Relaxed structures from a DFT study of O2 on Se's site in free-standing monolayer GaSe

They can include metastable forms and reference structures, such as a clean host or a free molecule. Learned potentials proposed many of the starting structures, and made any amorphous part.

A slab (Ga72O2Se71, charge +1, net moment 1 μB), relaxed in r2SCAN+rVV10:
145
Lattice="22.5035 0 0 -11.2517 19.4886 0 0 0 21" pbc="T T F"
Se 0.099 2.134 7.817
Se 18.606 2.109 7.848
Se -1.87 5.483 8.065
Se 3.751 2.17 8.198
Se 1.885 5.419 8.181
Se 5.632 5.419 8.225
Se -3.752 8.656 8.24
Se 0.003 8.671 8.202
Se 3.754 8.658 8.227
Se 7.505 8.663 8.243
Se 15.003 8.665 8.247
Se -5.627 11.907 8.245
Se -1.879 11.91 8.224
Se 1.871 11.907 8.226
Se 13.135 11.909 8.249
Se -7.496 15.157 8.235
Se -3.751 15.151 8.23
Se -0.006 15.152 8.23
Se 3.734 15.153 8.238
Se -9.36 18.408 8.176
Se -5.612 18.397 8.191
Se -1.877 18.401 8.243
Se 1.861 18.4 8.21
Se 5.607 18.406 8.218
Se 9.367 18.453 8.242
Se 7.493 2.167 8.256
Se 11.249 2.165 8.274
Se 15.003 2.172 8.265
Se 9.377 5.419 8.269
Se 13.126 5.419 8.264
Se 16.878 5.404 8.253
Se 11.255 8.667 8.252
Se 5.624 11.903 8.261
Se 9.383 11.903 8.261
Se 7.5 15.164 8.283
Se 11.262 15.163 8.256
Ga 20.609 3.161 8.736
Ga 0.033 0.131 9.243
Ga 18.722 0.129 9.307
Ga 1.79 3.214 9.259
Ga 16.973 3.2 9.344
Ga 0 6.488 9.324
Ga -7.483 19.485 9.344
Ga 9.365 3.247 9.409
Ga 5.6 3.256 9.381
Ga 13.132 3.252 9.409
Ga -3.717 6.47 9.36
Ga 3.746 6.487 9.374
Ga 7.49 6.502 9.407
Ga 11.253 6.507 9.416
Ga 15.009 6.502 9.403
Ga -5.62 9.743 9.406
Ga -1.868 9.746 9.38
Ga 1.873 9.74 9.381
Ga 5.621 9.725 9.406
Ga 9.376 9.731 9.417
Ga 13.133 9.745 9.415
Ga -7.493 12.999 9.408
Ga -3.747 12.99 9.398
Ga -0.007 12.987 9.392
Ga 3.732 12.988 9.395
Ga 7.503 12.978 9.401
Ga 11.264 12.988 9.403
Ga -5.617 16.248 9.385
Ga -1.88 16.229 9.395
Ga 1.855 16.246 9.391
Ga -9.355 16.275 9.375
Ga 5.595 16.26 9.376
Ga 9.391 16.281 9.36
Ga -3.762 19.474 9.387
Ga 0.001 19.47 9.398
Ga 3.727 19.476 9.382
O 20.432 2.714 10.444
Ga 0.032 0.333 11.681
Ga 1.626 3.118 11.712
Ga 3.754 0.005 11.772
Ga 18.737 0.128 11.758
Ga 9.352 3.246 11.846
Ga 13.154 3.25 11.841
Ga 17.039 3.199 11.807
Ga 5.545 3.254 11.812
Ga -3.688 6.421 11.794
Ga 3.72 6.44 11.805
Ga 0.006 6.478 11.759
Ga 7.48 6.496 11.84
Ga 15.022 6.496 11.833
Ga -5.609 9.729 11.838
Ga -1.865 9.733 11.81
Ga 1.872 9.729 11.811
Ga 5.612 9.713 11.839
Ga 9.374 9.733 11.848
Ga 13.136 9.746 11.848
Ga -7.499 13.013 11.841
Ga -3.748 12.988 11.83
Ga -0.006 12.983 11.825
Ga 3.734 12.987 11.828
Ga 7.509 12.992 11.839
Ga 11.265 13 11.837
Ga -1.882 16.231 11.828
Ga 1.86 16.248 11.825
Ga -9.384 16.33 11.808
Ga -5.626 16.256 11.818
Ga 5.606 16.268 11.81
Ga 9.422 16.328 11.8
Ga -3.773 19.478 11.821
Ga 0.003 19.472 11.833
Ga 3.741 19.481 11.807
Ga 11.255 6.504 11.851
Ga -1.669 3.055 12.139
O 0.034 2.171 12.339
Se 9.443 18.58 12.803
Se 3.602 2.17 12.894
Se 15.075 2.169 12.932
Se 1.81 5.292 12.893
Se 16.919 5.379 12.934
Se 7.528 15.214 12.909
Se 11.259 15.204 12.945
Se 5.655 18.434 12.931
Se -9.449 18.548 12.897
Se 7.441 2.164 12.96
Se 11.255 2.161 12.97
Se -1.785 5.334 12.981
Se 5.597 5.402 12.988
Se 9.367 5.415 12.989
Se 13.143 5.415 12.989
Se -3.717 8.601 12.957
Se 0.003 8.623 12.955
Se 3.723 8.614 12.977
Se 7.494 8.657 13.011
Se 11.256 8.668 13.014
Se 15.017 8.655 13.002
Se -5.622 11.907 12.993
Se -1.875 11.893 12.987
Se 1.87 11.893 12.984
Se 5.621 11.907 12.973
Se 9.384 11.918 12.989
Se 13.133 11.922 13.004
Se -7.523 15.208 12.974
Se -3.762 15.158 12.987
Se -0.003 15.151 12.988
Se 3.75 15.164 12.97
Se -5.652 18.418 12.984
Se -1.888 18.405 12.977
Se 1.881 18.406 13.001
Se 18.809 2.118 13.183

A slab (Ga72O2Se71), relaxed in HSE06:
145
Lattice="22.6561 0 0 -11.328 19.6207 0 0 0 21" pbc="T T F"
Se 0.09 2.141 7.828
Se 18.736 2.113 7.871
Se -1.885 5.533 8.035
Se 3.777 2.18 8.202
Se 7.549 2.182 8.241
Se 1.896 5.448 8.191
Se 13.215 5.449 8.247
Se 5.673 5.451 8.226
Se -3.779 8.712 8.245
Se 0.005 8.729 8.208
Se 3.784 8.716 8.234
Se -5.667 11.985 8.25
Se -1.889 11.99 8.228
Se 1.892 11.99 8.23
Se -7.556 15.261 8.24
Se -3.776 15.255 8.234
Se 0 15.257 8.237
Se 3.774 15.255 8.23
Se 7.559 15.264 8.227
Se 11.328 15.264 8.222
Se -9.434 18.528 8.183
Se -5.65 18.523 8.2
Se -1.886 18.53 8.236
Se 1.878 18.526 8.225
Se 5.652 18.519 8.214
Se 9.432 18.557 8.212
Se 11.326 2.182 8.25
Se 15.101 2.184 8.263
Se 9.444 5.449 8.258
Se 16.993 5.437 8.252
Se 7.558 8.72 8.255
Se 11.331 8.72 8.262
Se 15.104 8.716 8.25
Se 5.671 11.99 8.251
Se 9.444 11.991 8.254
Se 13.217 11.99 8.256
Ga 20.745 3.2 8.722
Ga 0.01 0.111 9.245
Ga 18.863 0.093 9.303
Ga 1.8 3.224 9.255
Ga 17.079 3.218 9.34
Ga -0.01 6.526 9.316
Ga -7.545 19.61 9.339
Ga 5.648 3.269 9.376
Ga 9.435 3.264 9.404
Ga 13.214 3.271 9.406
Ga -3.739 6.503 9.352
Ga 3.776 6.526 9.369
Ga 7.55 6.537 9.401
Ga 11.333 6.537 9.411
Ga 15.103 6.534 9.399
Ga -5.663 9.804 9.402
Ga -1.882 9.809 9.375
Ga 1.891 9.809 9.376
Ga 5.665 9.808 9.4
Ga 9.443 9.813 9.411
Ga 13.221 9.81 9.41
Ga -7.551 13.086 9.402
Ga -3.773 13.078 9.391
Ga 0.001 13.075 9.385
Ga 3.775 13.082 9.39
Ga 7.558 13.093 9.398
Ga 11.329 13.094 9.397
Ga -1.889 16.348 9.387
Ga -9.449 16.372 9.37
Ga -5.662 16.356 9.379
Ga 1.889 16.35 9.385
Ga 5.665 16.351 9.375
Ga 9.445 16.375 9.363
Ga -3.781 19.614 9.381
Ga 0.001 19.616 9.392
Ga 3.771 19.605 9.376
O 20.587 2.869 10.449
Ga 0.011 0.318 11.707
Ga 1.627 3.12 11.728
Ga 3.767 -0.001 11.792
Ga 18.882 0.092 11.778
Ga 17.146 3.216 11.825
Ga 5.591 3.266 11.829
Ga -3.707 6.452 11.815
Ga -0.003 6.512 11.778
Ga 3.75 6.48 11.822
Ga -1.879 9.796 11.828
Ga 1.889 9.797 11.83
Ga -3.774 13.076 11.847
Ga 0.001 13.071 11.842
Ga 3.777 13.082 11.846
Ga -1.891 16.35 11.843
Ga -9.476 16.425 11.825
Ga -5.671 16.364 11.835
Ga 1.894 16.353 11.842
Ga 5.676 16.36 11.827
Ga 9.474 16.42 11.814
Ga -3.792 19.618 11.837
Ga 0.003 19.617 11.848
Ga 3.787 19.61 11.828
Ga 9.422 3.262 11.861
Ga 13.236 3.268 11.857
Ga 7.541 6.531 11.858
Ga 11.335 6.534 11.868
Ga 15.116 6.527 11.85
Ga -5.651 9.789 11.856
Ga 5.656 9.796 11.857
Ga 9.441 9.815 11.866
Ga 13.225 9.811 11.867
Ga -7.556 13.101 11.858
Ga 7.564 13.108 11.855
Ga 11.33 13.106 11.855
Ga -1.676 3.081 12.157
O 0.022 2.178 12.339
Se 3.625 2.181 12.904
Se 15.173 2.182 12.949
Se 1.821 5.32 12.895
Se 17.036 5.413 12.95
Se -9.52 18.664 12.909
Se 9.511 18.686 12.854
Se 7.497 2.178 12.986
Se 11.331 2.176 13.004
Se -1.795 5.372 13.019
Se 5.638 5.433 12.999
Se 9.433 5.444 13.011
Se 13.232 5.444 13.018
Se -3.744 8.656 12.965
Se 0.006 8.679 12.96
Se 3.753 8.671 12.982
Se 7.547 8.714 13.011
Se 11.332 8.721 13.016
Se 15.118 8.706 13.013
Se -5.661 11.986 13
Se -1.886 11.973 12.993
Se 1.89 11.975 12.992
Se 5.668 11.993 12.996
Se 9.445 12.006 13.009
Se 13.215 12.004 13.009
Se -7.581 15.31 12.981
Se -3.785 15.262 12.992
Se 0.002 15.256 12.99
Se 3.789 15.267 12.991
Se 7.585 15.315 12.982
Se 11.326 15.305 12.993
Se -5.689 18.543 12.986
Se -1.897 18.533 12.992
Se 1.898 18.532 12.998
Se 5.701 18.547 12.95
Se 18.944 2.123 13.172

A slab (Ga72O2Se71), relaxed in HSE06:
145
Lattice="22.6561 0 0 -11.328 19.6207 0 0 0 21" pbc="T T F"
Se 0.067 2.14 7.865
Se 18.766 2.111 7.927
Se -1.886 5.588 7.916
Se 3.777 2.179 8.197
Se 7.547 2.183 8.25
Se 1.881 5.454 8.202
Se 5.668 5.45 8.23
Se 0.006 8.736 8.224
Se 3.782 8.717 8.234
Se -1.89 12 8.232
Se 1.891 11.995 8.236
Se -7.557 15.264 8.25
Se -3.777 15.26 8.245
Se -0.001 15.261 8.247
Se 3.774 15.256 8.237
Se 7.558 15.257 8.236
Se 11.33 15.256 8.231
Se -9.44 18.531 8.199
Se -5.653 18.525 8.21
Se -1.887 18.533 8.245
Se 1.88 18.528 8.233
Se 5.653 18.518 8.223
Se 9.434 18.532 8.201
Se 11.327 2.183 8.258
Se 15.106 2.184 8.259
Se 9.444 5.449 8.264
Se 13.221 5.449 8.253
Se 17.01 5.441 8.266
Se -3.78 8.717 8.259
Se 7.557 8.718 8.261
Se 11.332 8.718 8.269
Se 15.108 8.717 8.253
Se -5.667 11.99 8.258
Se 5.669 11.987 8.258
Se 9.444 11.987 8.261
Se 13.219 11.987 8.264
Ga 20.753 3.284 8.712
Ga -0.005 0.091 9.255
Ga 18.875 0.057 9.308
Ga 1.806 3.227 9.253
Ga 17.074 3.224 9.348
Ga -3.692 6.491 9.348
Ga -0.058 6.514 9.307
Ga -7.545 19.617 9.348
Ga 5.643 3.27 9.38
Ga 9.435 3.265 9.411
Ga 13.22 3.27 9.41
Ga 3.769 6.53 9.371
Ga 7.548 6.535 9.406
Ga 11.337 6.535 9.416
Ga 15.112 6.536 9.403
Ga -5.662 9.807 9.409
Ga -1.884 9.82 9.381
Ga 1.893 9.812 9.382
Ga 5.662 9.804 9.405
Ga 9.443 9.809 9.417
Ga 13.225 9.806 9.416
Ga -7.55 13.087 9.411
Ga -3.773 13.081 9.4
Ga -0.001 13.078 9.393
Ga 3.774 13.081 9.397
Ga 7.557 13.085 9.406
Ga 11.331 13.086 9.406
Ga 5.665 16.345 9.382
Ga -9.45 16.368 9.381
Ga -5.664 16.359 9.39
Ga -1.89 16.352 9.398
Ga 1.89 16.352 9.394
Ga 9.446 16.361 9.372
Ga -3.783 19.616 9.39
Ga 0.001 19.618 9.401
Ga 3.771 19.612 9.382
O 20.609 3.399 10.464
Ga -0.006 0.305 11.719
Ga 1.621 3.122 11.716
Ga 3.765 0.007 11.801
Ga 7.534 -0.001 11.846
Ga 18.892 0.058 11.782
Ga 17.139 3.222 11.822
Ga 5.583 3.267 11.835
Ga -3.657 6.436 11.823
Ga -0.049 6.498 11.782
Ga 3.743 6.482 11.823
Ga -1.881 9.804 11.833
Ga 1.89 9.799 11.833
Ga -9.478 16.422 11.835
Ga -5.673 16.367 11.846
Ga 5.675 16.354 11.834
Ga 9.475 16.408 11.824
Ga 3.785 19.618 11.834
Ga 11.331 -0.001 11.857
Ga 9.421 3.263 11.868
Ga 13.241 3.268 11.863
Ga 7.538 6.529 11.863
Ga 11.338 6.531 11.874
Ga 15.125 6.528 11.853
Ga -5.65 9.79 11.862
Ga 5.653 9.791 11.863
Ga 9.441 9.81 11.873
Ga 13.229 9.806 11.873
Ga -7.555 13.1 11.868
Ga -3.774 13.079 11.857
Ga 0 13.073 11.85
Ga 3.775 13.081 11.853
Ga 7.563 13.099 11.863
Ga 11.331 13.098 11.863
Ga -1.892 16.353 11.854
Ga 1.894 16.354 11.851
Ga -1.671 3.149 12.168
O -0.009 2.184 12.296
Se 3.614 2.185 12.913
Se 1.805 5.321 12.878
Se 17.053 5.416 12.94
Se -9.525 18.668 12.913
Se 9.51 18.666 12.882
Se 7.492 2.181 12.991
Se 11.333 2.179 13.009
Se 15.177 2.183 12.961
Se 5.631 5.433 13.002
Se 9.433 5.445 13.017
Se 13.239 5.444 13.021
Se -3.743 8.656 12.96
Se 0.005 8.68 12.951
Se 3.75 8.669 12.989
Se 7.546 8.711 13.017
Se 11.333 8.717 13.022
Se 15.121 8.704 13.021
Se -5.661 11.987 13.009
Se -1.886 11.979 13.005
Se 1.889 11.977 13
Se 5.666 11.989 13.003
Se 9.445 12 13.017
Se 13.218 11.999 13.017
Se -7.583 15.311 12.991
Se -3.787 15.266 13.002
Se 0.002 15.259 12.999
Se 3.788 15.266 13
Se 7.583 15.308 12.99
Se 11.327 15.297 13.002
Se -5.693 18.547 12.995
Se -1.898 18.537 13.002
Se 1.9 18.535 13.005
Se 5.702 18.546 12.953
Se 18.965 2.118 13.124
Se -1.793 5.41 13.135

A slab (Ga72O2Se71, charge -1, net moment 1 μB), relaxed in r2SCAN+rVV10:
145
Lattice="22.5035 0 0 -11.2517 19.4886 0 0 0 21" pbc="T T F"
Se 0.059 2.133 7.91
Se 18.645 2.1 7.883
Se -1.87 5.534 7.902
Se 3.753 2.16 8.126
Se 1.862 5.435 8.127
Se -9.369 18.407 8.125
Se 9.35 18.411 8.129
Se 7.496 2.17 8.185
Se 11.251 2.168 8.189
Se 15.004 2.172 8.203
Se 5.625 5.413 8.163
Se 9.378 5.414 8.192
Se 13.133 5.414 8.183
Se 16.898 5.401 8.217
Se -3.755 8.658 8.202
Se 0.003 8.67 8.181
Se 3.755 8.659 8.176
Se 7.503 8.662 8.191
Se 11.255 8.661 8.196
Se 15.006 8.656 8.184
Se -5.627 11.909 8.189
Se -1.878 11.917 8.17
Se 1.877 11.914 8.174
Se 5.628 11.909 8.192
Se 9.378 11.909 8.191
Se 13.128 11.91 8.192
Se -7.507 15.161 8.184
Se -3.751 15.156 8.179
Se -0.001 15.159 8.183
Se 3.748 15.155 8.174
Se 7.506 15.157 8.175
Se 11.252 15.16 8.162
Se -5.62 18.403 8.153
Se -1.874 18.408 8.179
Se 1.867 18.405 8.17
Se 5.62 18.4 8.181
Ga 20.603 3.255 8.753
Ga -0.011 0.048 9.252
Ga 3.746 0.003 9.297
Ga 11.252 -0.001 9.341
Ga 18.757 0.069 9.279
Ga 1.83 3.236 9.254
Ga 5.595 3.245 9.325
Ga 16.967 3.197 9.315
Ga -3.668 6.448 9.317
Ga -0.048 6.461 9.282
Ga 3.733 6.479 9.319
Ga 7.491 6.49 9.341
Ga 11.259 6.491 9.35
Ga 15.012 6.491 9.346
Ga 1.881 9.745 9.332
Ga 5.621 9.74 9.349
Ga 13.136 9.742 9.349
Ga -1.875 9.753 9.333
Ga -3.749 12.993 9.341
Ga -0.002 12.99 9.337
Ga 3.748 12.995 9.341
Ga 7.503 13.001 9.348
Ga 11.253 13.006 9.34
Ga -5.627 16.249 9.331
Ga -1.878 16.243 9.338
Ga 1.877 16.244 9.337
Ga 5.628 16.237 9.332
Ga -9.388 16.27 9.325
Ga 9.382 16.267 9.318
Ga -3.759 19.486 9.331
Ga 3.743 19.484 9.332
Ga 9.371 3.244 9.351
Ga 13.13 3.25 9.353
Ga -5.626 9.741 9.353
Ga 9.377 9.745 9.351
Ga -7.5 13 9.351
O 20.3 3.38 10.488
Ga 3.73 0.013 11.73
Ga 18.775 0.082 11.736
Ga 0.004 0.309 11.69
Ga 1.608 3.092 11.692
Ga -0.051 6.44 11.737
Ga 3.698 6.437 11.75
Ga 9.401 16.318 11.748
Ga 7.484 0.003 11.763
Ga 11.254 0 11.774
Ga 15.007 0.002 11.76
Ga 5.544 3.234 11.757
Ga 9.36 3.236 11.783
Ga 13.146 3.242 11.782
Ga 17.026 3.186 11.764
Ga -3.63 6.403 11.765
Ga 7.481 6.484 11.774
Ga 11.26 6.489 11.783
Ga 15.024 6.484 11.772
Ga -5.61 9.733 11.782
Ga -1.874 9.739 11.76
Ga 1.879 9.734 11.759
Ga 5.61 9.731 11.782
Ga 9.376 9.746 11.782
Ga 13.138 9.742 11.783
Ga -7.498 13.015 11.783
Ga -3.749 12.991 11.774
Ga 0 12.987 11.77
Ga 3.75 12.994 11.773
Ga 7.506 13.015 11.782
Ga 11.253 13.018 11.773
Ga -1.88 16.244 11.771
Ga 1.881 16.245 11.77
Ga 5.637 16.244 11.758
Ga -9.405 16.32 11.757
Ga -5.637 16.254 11.763
Ga -1.679 3.128 12.174
O -0.022 2.177 12.28
Se 1.805 5.297 12.84
Se 9.442 18.528 12.836
Se 3.622 2.171 12.862
Se 7.455 2.167 12.915
Se 11.254 2.163 12.934
Se 15.053 2.17 12.894
Se 5.592 5.398 12.918
Se 9.369 5.41 12.93
Se 13.143 5.409 12.94
Se 16.929 5.383 12.869
Se -3.729 8.617 12.897
Se 0.005 8.63 12.881
Se 3.73 8.623 12.916
Se 7.496 8.654 12.932
Se 11.255 8.661 12.937
Se 15.015 8.651 12.94
Se -5.623 11.91 12.935
Se -1.873 11.904 12.931
Se 1.876 11.901 12.927
Se 5.625 11.911 12.93
Se 9.381 11.92 12.932
Se 13.127 11.92 12.93
Se -7.525 15.198 12.915
Se -3.76 15.164 12.924
Se 0 15.158 12.922
Se 3.759 15.163 12.927
Se 7.526 15.197 12.916
Se 11.249 15.197 12.917
Se -5.65 18.42 12.914
Se -1.884 18.412 12.924
Se 1.881 18.408 12.932
Se 5.657 18.419 12.879
Se -9.445 18.515 12.863
Se 18.78 2.102 13.117
Se -1.806 5.417 13.1

A slab (Ga72O2Se71, charge -1, net moment 1 μB), relaxed in r2SCAN+rVV10:
145
Lattice="22.5035 0 0 -11.2517 19.4886 0 0 0 21" pbc="T T F"
Se 0.06 2.127 7.904
Se 18.65 2.096 7.895
Se -1.871 5.535 7.887
Se 3.755 2.153 8.13
Se 1.861 5.429 8.134
Se -9.368 18.402 8.13
Se 9.353 18.403 8.133
Se 7.497 2.164 8.19
Se 11.252 2.163 8.194
Se 15.005 2.166 8.205
Se 5.626 5.408 8.165
Se 9.379 5.408 8.198
Se 13.134 5.408 8.188
Se 16.899 5.398 8.219
Se -3.754 8.653 8.206
Se 0.005 8.666 8.184
Se 3.755 8.654 8.177
Se 7.504 8.656 8.196
Se 11.256 8.655 8.201
Se 15.007 8.652 8.188
Se -5.626 11.905 8.194
Se -1.877 11.913 8.174
Se 1.877 11.909 8.178
Se 5.629 11.904 8.196
Se 9.379 11.904 8.196
Se 13.129 11.904 8.197
Se -7.506 15.156 8.19
Se -3.75 15.151 8.184
Se 0 15.154 8.187
Se 3.749 15.15 8.178
Se 7.506 15.151 8.177
Se 11.253 15.154 8.166
Se -5.617 18.397 8.156
Se -1.873 18.403 8.184
Se 1.868 18.4 8.174
Se 5.621 18.394 8.183
Ga 20.609 3.259 8.748
Ga -0.009 0.046 9.253
Ga 18.759 0.059 9.281
Ga 1.828 3.226 9.253
Ga 5.596 3.24 9.329
Ga 16.965 3.195 9.318
Ga -3.662 6.44 9.317
Ga -0.055 6.455 9.281
Ga 3.734 6.475 9.322
Ga 7.491 6.484 9.345
Ga 15.012 6.487 9.349
Ga -1.873 9.749 9.335
Ga 1.882 9.74 9.335
Ga -3.748 12.987 9.346
Ga -0.002 12.985 9.341
Ga 3.749 12.989 9.344
Ga 11.254 13.001 9.345
Ga -5.626 16.245 9.336
Ga -1.877 16.238 9.344
Ga 1.878 16.24 9.341
Ga 5.629 16.231 9.335
Ga -9.388 16.264 9.329
Ga 9.383 16.259 9.322
Ga -7.502 19.485 9.301
Ga -3.758 19.481 9.336
Ga 0.002 19.483 9.346
Ga 3.745 19.479 9.335
Ga 9.372 3.238 9.356
Ga 13.131 3.245 9.357
Ga 11.26 6.485 9.355
Ga 5.621 9.734 9.353
Ga 9.379 9.739 9.356
Ga 13.137 9.737 9.355
Ga 16.879 9.737 9.357
Ga -7.498 12.995 9.356
Ga 7.504 12.996 9.353
O 20.338 3.437 10.484
Ga 3.733 0.006 11.735
Ga 18.776 0.071 11.737
Ga 0.005 0.307 11.692
Ga 1.609 3.084 11.691
Ga -0.057 6.433 11.737
Ga 5.544 3.23 11.761
Ga 9.36 3.23 11.788
Ga 13.147 3.236 11.786
Ga 17.022 3.185 11.765
Ga -3.624 6.395 11.766
Ga 3.699 6.433 11.752
Ga 7.481 6.477 11.778
Ga 11.26 6.484 11.788
Ga 15.024 6.48 11.775
Ga -5.61 9.727 11.786
Ga -1.872 9.735 11.763
Ga 1.88 9.728 11.761
Ga 5.61 9.725 11.786
Ga 9.377 9.74 11.787
Ga 13.139 9.737 11.788
Ga -7.497 13.009 11.788
Ga -3.748 12.986 11.779
Ga 0 12.981 11.774
Ga 3.751 12.988 11.777
Ga 7.506 13.009 11.786
Ga 11.254 13.013 11.778
Ga -5.636 16.25 11.768
Ga -1.879 16.239 11.776
Ga 1.882 16.24 11.774
Ga 5.638 16.238 11.761
Ga -9.405 16.315 11.761
Ga 9.402 16.31 11.752
Ga -3.767 19.487 11.768
Ga 0.004 19.484 11.779
Ga 3.757 19.485 11.763
Ga -1.676 3.133 12.172
O -0.023 2.175 12.28
Se 1.803 5.291 12.835
Se 9.444 18.522 12.838
Se 3.622 2.166 12.865
Se 7.455 2.162 12.919
Se 11.255 2.158 12.939
Se 15.055 2.165 12.898
Se 5.592 5.393 12.922
Se 9.369 5.405 12.935
Se 13.144 5.404 12.944
Se 16.93 5.38 12.871
Se -3.727 8.611 12.897
Se 0.006 8.624 12.882
Se 3.73 8.617 12.921
Se 7.496 8.648 12.937
Se 15.016 8.646 12.945
Se 11.255 8.655 12.942
Se -5.621 11.905 12.94
Se -1.872 11.899 12.936
Se 1.877 11.895 12.93
Se 5.626 11.905 12.934
Se 9.382 11.914 12.937
Se 13.127 11.914 12.935
Se -7.524 15.193 12.919
Se -3.759 15.158 12.929
Se 0.001 15.153 12.926
Se 3.761 15.157 12.93
Se 7.526 15.191 12.921
Se 11.249 15.191 12.922
Se -5.648 18.415 12.92
Se -1.883 18.407 12.929
Se 1.883 18.403 12.936
Se 5.658 18.414 12.883
Se -9.445 18.511 12.865
Se 18.786 2.1 13.105
Se -1.806 5.414 13.113

A slab (Ga72O2Se71, charge -2), relaxed in r2SCAN+rVV10:
145
Lattice="22.5035 0 0 -11.2517 19.4886 0 0 0 21" pbc="T T F"
Se 18.59 2.062 7.835
Se -1.857 5.634 7.849
Se -0.089 2.153 8.129
Se 11.228 2.168 8.215
Se 14.975 2.17 8.177
Se 9.334 5.402 8.238
Se 13.103 5.41 8.179
Se 16.896 5.406 8.205
Se 7.467 8.636 8.246
Se -3.77 8.706 8.165
Se 0.001 8.679 8.243
Se 11.221 8.653 8.207
Se 14.984 8.667 8.157
Se -5.638 11.944 8.167
Se -1.872 11.942 8.186
Se 1.881 11.914 8.217
Se 5.613 11.884 8.245
Se 9.357 11.895 8.221
Se 13.111 11.912 8.192
Se 7.505 15.144 8.221
Se -7.509 15.185 8.197
Se -3.754 15.186 8.203
Se 0.007 15.17 8.211
Se 3.759 15.157 8.213
Se 11.245 15.159 8.215
Se -1.886 18.42 8.226
Se 1.873 18.407 8.197
Se 5.636 18.398 8.218
Se 9.402 18.396 8.235
Se 7.454 2.166 8.256
Se 1.816 5.373 8.301
Se 5.574 5.378 8.287
Se 3.726 8.616 8.268
Se -9.388 18.44 8.264
Se -5.651 18.437 8.256
Se 3.665 2.183 8.365
Ga 20.421 3.377 8.742
Ga 15.004 0.017 9.345
Ga 18.781 0.076 9.31
Ga 16.96 3.192 9.298
Ga -3.665 6.469 9.299
Ga 14.998 6.494 9.317
Ga 13.116 9.737 9.339
Ga -1.899 9.768 9.341
Ga 16.863 9.765 9.312
Ga -7.511 13.015 9.338
Ga -3.758 13.012 9.34
Ga 7.485 0.006 9.415
Ga 11.254 0.003 9.37
Ga 9.345 3.229 9.394
Ga 13.126 3.245 9.352
Ga -0.086 6.471 9.389
Ga 7.448 6.466 9.417
Ga 11.231 6.479 9.362
Ga 5.591 9.712 9.413
Ga 9.348 9.728 9.38
Ga 1.868 9.75 9.397
Ga 0.001 13.001 9.363
Ga 3.745 12.998 9.384
Ga 7.489 12.986 9.387
Ga 11.24 12.995 9.364
Ga 5.637 16.242 9.375
Ga 9.376 16.245 9.392
Ga -9.384 16.264 9.381
Ga -5.636 16.265 9.377
Ga -1.875 16.253 9.368
Ga 1.885 16.252 9.366
Ga 3.725 0.007 9.502
Ga -0.023 0.053 9.456
Ga 5.582 3.222 9.504
Ga 3.682 6.439 9.455
Ga 1.722 3.211 9.565
O 19.722 3.829 10.34
Ga 17.078 3.202 11.729
Ga -3.702 6.541 11.732
Ga 14.999 6.492 11.74
Ga 16.856 9.775 11.739
Ga 11.284 0.003 11.802
Ga 15.047 0.03 11.774
Ga 18.865 0.133 11.768
Ga 0.698 3.135 11.79
Ga 9.381 3.22 11.825
Ga 13.185 3.245 11.781
Ga -1.751 3.554 11.83
Ga 7.433 6.454 11.848
Ga 11.235 6.476 11.794
Ga 5.576 9.693 11.845
Ga 9.347 9.726 11.811
Ga 13.119 9.734 11.771
Ga -1.898 9.783 11.77
Ga 1.873 9.755 11.822
Ga -7.499 12.998 11.767
Ga -3.751 13.008 11.772
Ga 0.01 13.003 11.796
Ga 3.756 13.011 11.816
Ga 7.495 12.995 11.82
Ga 11.242 12.992 11.794
Ga -9.344 16.23 11.809
Ga -1.858 16.248 11.8
Ga -5.615 16.256 11.809
Ga 1.904 16.26 11.799
Ga 5.664 16.274 11.802
Ga 9.409 16.287 11.821
Ga -3.742 19.486 11.85
Ga 0.178 0.11 11.911
Ga 3.751 0.072 11.94
Ga 5.546 3.148 11.937
Ga 3.613 6.343 11.884
Ga -0.105 6.509 11.866
O 0.594 1.619 12.791
Se 16.902 5.413 12.815
Se 15.095 2.196 12.903
Se 13.137 5.417 12.932
Se -3.796 8.722 12.898
Se -0.029 8.729 12.942
Se 11.246 8.653 12.942
Se 15.002 8.658 12.911
Se -5.632 11.92 12.922
Se -1.881 11.941 12.942
Se 13.129 11.899 12.926
Se -3.731 15.154 12.947
Se 1.924 18.423 12.949
Se 5.704 18.465 12.889
Se 9.428 18.461 12.933
Se 7.556 2.146 13.017
Se 3.718 2.164 13.041
Se 11.308 2.17 12.951
Se 18.904 2.215 13.021
Se 1.68 5.275 12.957
Se 5.577 5.381 13.023
Se 9.366 5.402 12.967
Se 3.694 8.598 12.986
Se 7.482 8.643 12.986
Se 1.882 11.935 12.972
Se 5.614 11.895 12.97
Se 9.372 11.897 12.961
Se -7.476 15.122 12.953
Se 11.263 15.141 12.958
Se 0.026 15.17 12.95
Se 3.78 15.187 12.961
Se 7.521 15.17 12.966
Se -9.315 18.299 13.025
Se -5.584 18.373 13.003
Se -1.83 18.399 12.967
Se -1.985 5.654 13.165
